Relaxed point defects in MgSnAs2 (I-42d)

Each is one defect in a periodic cell, named by the atoms that it adds and removes. Nearby atoms may have rearranged, and its site needn't be the most stable one. Unless it was free, the lattice is the bulk crystal's, which may come from another functional.

Ge in place of one As atom (As47GeMg24Sn24, charge -1), relaxed in r2SCAN+rVV10:
96
Lattice="-9.1076 -9.1076 -5.9354 9.1076 -9.1076 -5.9354 6.0717 -6.0717 11.8707" pbc="T T T"
Ge 1.385 -16.689 -10.385
Mg -0.029 -15.167 -8.868
As 1.551 -19.747 -7.417
As -4.551 -13.655 -7.417
As 1.518 -13.656 -7.414
Mg 3.044 -15.206 -5.968
Sn 6.059 -12.156 -5.93
Sn -6.05 -12.113 -5.923
Sn 0.016 -12.129 -5.93
Mg -3.061 -9.109 -5.934
Mg 3.046 -9.113 -5.935
As 4.563 -19.734 -4.458
As 1.529 -16.711 -4.463
As -1.515 -13.652 -4.451
As 4.527 -13.679 -4.459
As 7.593 -10.644 -4.467
As -1.532 -7.586 -4.453
As 4.555 -7.586 -4.452
As -4.544 -10.626 -4.418
As 1.527 -10.612 -4.436
Mg 3.047 -18.221 -2.972
Sn 0.013 -15.182 -2.982
Sn 6.072 -15.185 -2.983
Mg -3.027 -12.14 -2.96
Mg 3.038 -12.147 -2.969
Mg 9.121 -12.128 -2.961
Sn -0.004 -9.097 -2.963
Sn 6.088 -9.111 -2.977
Sn -6.141 -9.05 -3.03
Mg -3.061 -6.069 -2.969
Mg 3.045 -6.066 -2.969
As 1.522 -19.735 -1.486
As -1.503 -16.695 -1.484
As 4.562 -16.705 -1.481
As -4.546 -13.66 -1.481
As 1.521 -13.663 -1.484
As 7.59 -13.661 -1.503
As -1.503 -10.631 -1.47
As 4.56 -10.627 -1.491
As -4.551 -7.622 -1.502
As 1.521 -7.576 -1.485
As 7.563 -7.596 -1.451
As -1.52 -4.557 -1.492
Sn 3.053 -21.251 0.003
Mg 0.006 -18.218 0.001
Mg 6.087 -18.235 -0.013
Sn -3.022 -15.175 0.009
Sn 3.045 -15.179 0.005
Sn 9.097 -15.18 -0.001
Mg -6.065 -12.147 0.007
Mg 0.013 -12.147 0.009
Mg 6.085 -12.143 -0.01
Sn -3.034 -9.092 -0.004
Sn 3.039 -9.104 -0.005
Sn 9.124 -9.132 -0.02
Mg 0.003 -6.059 -0.003
Mg 6.061 -6.062 0.016
As 4.556 -19.72 1.495
As 1.495 -16.674 1.483
As 7.583 -16.705 1.484
As -1.507 -13.655 1.496
As 4.578 -13.658 1.476
As 10.63 -13.674 1.481
As 1.529 -10.621 1.485
As 7.589 -10.622 1.484
As -1.494 -7.587 1.481
As 4.553 -7.587 1.494
As 1.517 -4.536 1.474
Sn 9.124 -18.24 2.945
Sn 3.024 -18.199 2.958
Mg 0.011 -15.156 2.998
Mg 6.072 -15.187 2.968
Mg 12.135 -15.195 2.96
Sn 3.039 -12.157 2.974
Sn -3.021 -12.119 2.984
Sn 9.11 -12.147 2.962
Mg 0.011 -9.103 2.965
Mg 6.083 -9.102 2.968
Sn 3.026 -6.058 2.969
As 10.618 -16.708 4.446
As 7.597 -13.673 4.45
As 13.647 -13.662 4.42
As -1.485 -10.617 4.444
As 4.562 -10.618 4.441
As 4.547 -16.692 4.458
As 1.521 -13.627 4.469
As 1.524 -7.588 4.456
Sn 6.068 -12.151 5.929
Mg 3.045 -9.106 5.931
Sn -0.066 -12.193 5.999
As 1.531 -10.624 7.385
As 7.596 -10.639 7.406
As 4.559 -7.59 7.414
Sn 6.082 -9.116 8.896
As 7.586 -7.595 10.377
Mg 6.053 -6.081 11.842

Ge in place of one As atom (As47GeMg24Sn24, charge +1), relaxed in r2SCAN+rVV10:
96
Lattice="-9.1076 -9.1076 -5.9354 9.1076 -9.1076 -5.9354 6.0717 -6.0717 11.8707" pbc="T T T"
Ge 1.577 -16.755 -10.432
Mg -0.196 -15.169 -8.965
As 1.541 -13.768 -7.546
As 1.573 -19.784 -7.435
Mg 3.037 -15.25 -5.991
Sn 0.003 -12.219 -6.01
Sn 6.012 -12.179 -5.934
Sn -6.038 -12.13 -5.898
Mg 8.839 -9.111 -5.894
As 1.538 -16.73 -4.474
As -1.497 -13.713 -4.491
As 4.495 -13.704 -4.473
As -4.442 -10.669 -4.456
As 1.514 -10.673 -4.517
As -1.505 -7.58 -4.463
As 4.511 -7.59 -4.46
As 4.565 -19.729 -4.449
As 7.514 -10.693 -4.399
Mg 3.043 -18.226 -2.966
Sn 0.02 -15.213 -2.984
Sn 6.048 -15.193 -2.983
Mg -2.967 -12.199 -2.961
Mg 3.004 -12.166 -2.993
Mg 9.131 -12.166 -2.963
Sn -6.005 -9.166 -2.997
Sn 0 -9.144 -3.008
Sn 6 -9.131 -2.962
Mg -2.997 -6.071 -2.965
Mg 3.015 -6.071 -2.957
As 4.505 -22.716 -1.52
As 4.538 -16.701 -1.478
As -4.533 -13.657 -1.488
As 1.505 -13.668 -1.497
As 7.573 -13.666 -1.511
As -1.485 -10.653 -1.483
As 4.499 -10.654 -1.485
As -4.511 -7.618 -1.508
As 1.498 -7.615 -1.511
As 7.573 -7.648 -1.494
As -1.5 -4.52 -1.464
As 4.54 -4.541 -1.502
Mg 6.083 -18.198 -0.017
Sn -3.012 -15.167 -0.005
Sn 3.027 -15.163 0.001
Sn 9.104 -15.174 -0.021
Mg -6.046 -12.164 0.018
Mg 0.03 -12.149 0.013
Mg 6.059 -12.15 -0.028
Sn 9.152 -9.152 -0.034
Sn -3.006 -9.132 -0.006
Sn 3.007 -9.114 -0.004
Mg 0.014 -6.08 -0.013
Mg 6.055 -6.081 -0.029
As 4.487 -19.687 1.411
As 7.578 -10.625 1.431
As 1.475 -16.655 1.491
As 7.585 -16.682 1.479
As 4.565 -13.66 1.483
As 10.608 -13.653 1.479
As -1.503 -13.65 1.489
As 1.516 -10.625 1.503
As -1.513 -7.58 1.473
As 4.55 -7.597 1.454
As 1.529 -4.562 1.472
Sn 2.998 -18.184 2.946
Sn 9.125 -18.226 2.914
Sn 9.078 -12.126 2.945
Mg 6.095 -9.093 2.921
Mg 6.087 -15.155 2.977
Mg 12.102 -15.179 2.96
Mg 0.007 -15.12 3.007
Sn -3.005 -12.115 2.97
Sn 3.08 -12.111 2.972
Mg 0.011 -9.088 2.964
Sn 3.06 -6.066 2.96
As 4.574 -16.721 4.416
As 10.599 -16.709 4.446
As 1.574 -13.636 4.448
As 4.594 -10.579 4.441
As 10.571 -10.587 4.43
As 1.539 -7.581 4.45
As 7.587 -7.598 4.436
As 7.579 -13.616 4.471
As -1.49 -10.596 4.452
As -1.495 -16.568 4.59
Mg 3.08 -15.18 5.912
Mg 9.082 -15.18 5.911
Sn 0.048 -12.12 5.934
Sn 12.063 -12.124 5.904
Mg 3.085 -9.073 5.926
Mg 9.084 -9.084 5.949
Sn 6.08 -12.083 5.969
As 1.59 -10.604 7.405
As 4.57 -7.543 7.441
As 7.596 -10.563 7.488
Sn 6.074 -9.019 8.972

Ge in place of one As atom (As47GeMg24Sn24, atomic moments summing to 0.5 μB), relaxed in r2SCAN+rVV10:
96
Lattice="-9.1076 -9.1076 -5.9354 9.1076 -9.1076 -5.9354 6.0717 -6.0717 11.8707" pbc="T T T"
Ge 1.502 -16.693 -10.388
Mg -0.161 -15.159 -8.895
As 1.518 -13.713 -7.482
As 1.551 -19.757 -7.412
Mg 3.033 -15.211 -5.963
Sn 0.009 -12.175 -5.969
Sn 6.047 -12.168 -5.933
Sn -6.056 -12.13 -5.92
Mg 8.953 -9.118 -5.941
As 4.56 -19.725 -4.453
As 1.523 -16.707 -4.461
As -1.512 -13.671 -4.464
As 4.517 -13.682 -4.461
As 1.516 -10.642 -4.476
As -1.526 -7.588 -4.456
As 4.537 -7.588 -4.454
As 7.557 -10.663 -4.422
As -4.508 -10.649 -4.439
Mg 3.037 -18.217 -2.97
Sn 0.007 -15.187 -2.976
Sn 6.061 -15.181 -2.975
Mg -3.01 -12.16 -2.958
Mg 3.023 -12.148 -2.974
Mg 9.131 -12.146 -2.953
Sn -6.057 -9.111 -2.989
Sn -0.002 -9.116 -2.984
Sn 6.045 -9.114 -2.961
Mg -3.039 -6.067 -2.97
Mg 3.03 -6.065 -2.967
As 4.522 -22.735 -1.519
As -1.52 -16.693 -1.487
As 4.55 -16.703 -1.484
As -4.551 -13.654 -1.481
As 1.515 -13.659 -1.49
As 7.585 -13.658 -1.499
As -1.503 -10.631 -1.481
As 4.533 -10.636 -1.485
As -4.536 -7.602 -1.491
As 1.515 -7.59 -1.5
As 7.554 -7.616 -1.454
As -1.513 -4.548 -1.485
As 4.545 -4.544 -1.495
Mg 6.089 -18.214 -0.02
Sn -3.029 -15.169 0.006
Sn 3.033 -15.176 -0.001
Sn 9.095 -15.179 -0.005
Mg 12.149 -12.154 0.023
Mg 0.01 -12.141 0.004
Mg 6.074 -12.142 -0.015
Sn -3.02 -9.104 -0.001
Sn 3.029 -9.102 -0.003
Sn 9.126 -9.131 -0.01
Mg 0.008 -6.067 -0.01
Mg 6.051 -6.06 0.005
As 4.518 -19.697 1.447
As 1.488 -16.674 1.482
As 7.577 -16.696 1.484
As -1.509 -13.651 1.487
As 4.569 -13.661 1.468
As 10.612 -13.668 1.487
As 1.519 -10.62 1.483
As 7.579 -10.624 1.472
As -1.51 -7.572 1.476
As 4.551 -7.587 1.482
As 1.519 -4.549 1.476
Sn 9.114 -18.225 2.941
Sn 3.012 -18.191 2.958
Mg 6.072 -15.172 2.97
Mg 12.121 -15.189 2.962
Mg 0.001 -15.149 2.989
Sn -3.013 -12.115 2.97
Sn 3.059 -12.134 2.953
Sn 9.091 -12.142 2.964
Mg 0.007 -9.089 2.955
Mg 6.078 -9.099 2.961
Sn 3.036 -6.065 2.969
As 4.56 -16.703 4.441
As 1.546 -13.643 4.439
As -1.486 -10.601 4.44
As 4.566 -10.61 4.443
As 10.601 -10.61 4.439
As 10.612 -16.707 4.453
As -1.517 -16.637 4.511
As 7.582 -13.656 4.462
As 1.52 -7.584 4.452
Mg 3.036 -15.181 5.927
Mg 9.101 -15.181 5.932
Sn 0.013 -12.149 5.94
Sn 6.068 -12.127 5.948
Sn 12.111 -12.132 5.924
Mg 3.057 -9.088 5.927
Mg 9.097 -9.099 5.937
As 1.553 -10.605 7.395
As 7.589 -10.604 7.437
As 4.56 -7.576 7.428
Sn 6.082 -9.072 8.935

Li in place of one Mg atom (As48LiMg23Sn24, charge -1), relaxed in r2SCAN+rVV10:
96
Lattice="-9.1076 -9.1076 -5.9354 9.1076 -9.1076 -5.9354 6.0717 -6.0717 11.8707" pbc="T T T"
As 1.465 -16.755 -10.46
Mg 0.025 -15.214 -8.944
As 1.527 -19.735 -7.439
As 1.518 -13.668 -7.438
Sn 0.004 -18.215 -5.957
Sn -6.086 -12.115 -5.965
Mg 3.039 -15.179 -5.947
Sn 0.001 -12.151 -5.946
Sn 6.106 -12.121 -5.913
Mg -3.049 -9.111 -5.938
Mg 3.049 -9.108 -5.936
As 4.549 -19.731 -4.454
As 1.524 -16.699 -4.458
As -1.527 -13.66 -4.455
As 4.549 -13.654 -4.464
As 1.528 -10.634 -4.458
As 7.646 -10.572 -4.52
As -1.528 -7.589 -4.457
As -4.549 -10.635 -4.448
As 4.553 -7.585 -4.448
Mg 3.036 -18.216 -2.968
Sn -0.005 -15.184 -2.973
Sn 6.066 -15.172 -2.973
Mg -3.038 -12.143 -2.966
Mg 3.04 -12.148 -2.964
Mg 9.09 -12.114 -3.007
Sn -6.096 -9.078 -3.011
Sn -0.001 -9.111 -2.976
Sn 6.1 -9.137 -3.009
Mg -3.037 -6.067 -2.965
Mg 3.042 -6.075 -2.968
As 1.52 -19.729 -1.477
As 4.556 -16.701 -1.478
As 1.508 -13.658 -1.484
As 7.599 -13.653 -1.497
As -1.515 -10.628 -1.479
As 4.562 -10.623 -1.49
As -4.559 -7.594 -1.497
As 1.513 -7.59 -1.486
As 7.586 -7.591 -1.503
As -1.517 -4.556 -1.488
As 4.557 -4.56 -1.476
As 4.616 -22.814 -1.42
Mg 6.078 -18.226 -0.001
Sn 3.029 -15.179 0.006
Sn 9.117 -15.172 0.001
Mg -6.075 -12.138 -0.008
Mg -0.007 -12.149 0.013
Mg 6.073 -12.146 -0.007
Sn -3.043 -9.102 0.001
Sn 3.039 -9.112 -0.004
Mg 0 -6.064 -0.001
Mg 6.079 -6.083 -0.009
As 4.557 -19.742 1.48
As 1.506 -16.689 1.497
As 7.588 -16.692 1.478
As -1.512 -13.66 1.502
As 4.56 -13.661 1.485
As 10.646 -13.667 1.493
As 1.511 -10.62 1.485
As 7.585 -10.62 1.477
As -1.511 -7.589 1.485
As 4.558 -7.592 1.484
As 1.523 -4.543 1.474
Sn 3.035 -18.228 2.961
Sn 9.121 -18.212 2.96
Mg -0.033 -15.204 3.009
Mg 6.073 -15.182 2.969
Mg 12.178 -15.157 3.007
Sn -3.068 -12.164 2.992
Sn 3.026 -12.148 2.971
Sn 9.116 -12.136 2.963
Mg -0.002 -9.107 2.976
Mg 6.07 -9.109 2.971
Sn 3.03 -6.063 2.96
As 4.547 -16.697 4.448
As 7.596 -13.663 4.449
As -1.517 -10.63 4.443
As 10.631 -16.703 4.451
As 1.508 -13.655 4.455
As 4.549 -10.627 4.453
As 1.527 -7.592 4.453
As 7.585 -7.59 4.46
As 4.554 -4.556 4.453
Sn 12.166 -12.172 5.912
Sn 6.079 -12.14 5.942
Mg 3.044 -9.102 5.946
Mg 9.108 -9.109 5.942
Sn -0.03 -12.16 5.965
Sn 6.068 -6.068 5.958
As 1.526 -10.629 7.409
As 7.592 -10.624 7.429
As 4.552 -7.591 7.435
Sn 6.099 -9.083 8.936
As 7.531 -7.548 10.452
Li 6.071 -6.074 11.86
